Relaxed structures from a DFT study of the gas-phase reaction MoOCl4 + cyclo[OSiH2OSiH2] → MoO(OSiH2OSiH2Cl)Cl3; second reactant: a molecular model of a siloxane ring of two Si, surface modeled: silica

They can include metastable forms and fragments. Learned potentials proposed many of the starting structures.

A free molecule (4 Cl, 4 H, 1 Mo, 3 O and 2 Si atoms, singlet), relaxed in ωB97X-D3(BJ):
14
pbc="F F F"
Mo -0.098 -0.876 1.816
Cl 1.78 -2.149 1.868
Cl 0.791 0.447 3.448
Cl -1.36 1.027 1.297
O -1.163 -1.765 2.671
O -0.446 -1.347 0.074
Si -0.987 -0.811 -1.4
H -2.417 -0.477 -1.269
H -0.737 -1.907 -2.355
O -0.137 0.498 -1.867
Si 0.858 1.658 -1.317
H 1.8 2.028 -2.389
H 0.12 2.816 -0.788
Cl 1.995 0.859 0.213

The reactants' complex (4 Cl, 4 H, 1 Mo, 3 O and 2 Si atoms, singlet), relaxed in ωB97X-D3(BJ):
14
pbc="F F F"
Mo -1.864 -0.253 0.574
Cl -1.216 1.452 1.989
Cl -0.853 -1.735 1.993
Cl -1.718 -1.843 -1.093
Cl -2.256 1.317 -1.041
O -3.405 -0.476 1.063
O 0.29 0.056 -0.107
Si 1.287 -0.689 -1.263
H 0.842 -0.445 -2.645
H 1.546 -2.108 -0.966
O 2.512 0.331 -0.763
Si 1.556 1.076 0.387
H 1.288 2.496 0.103
H 1.991 0.82 1.77
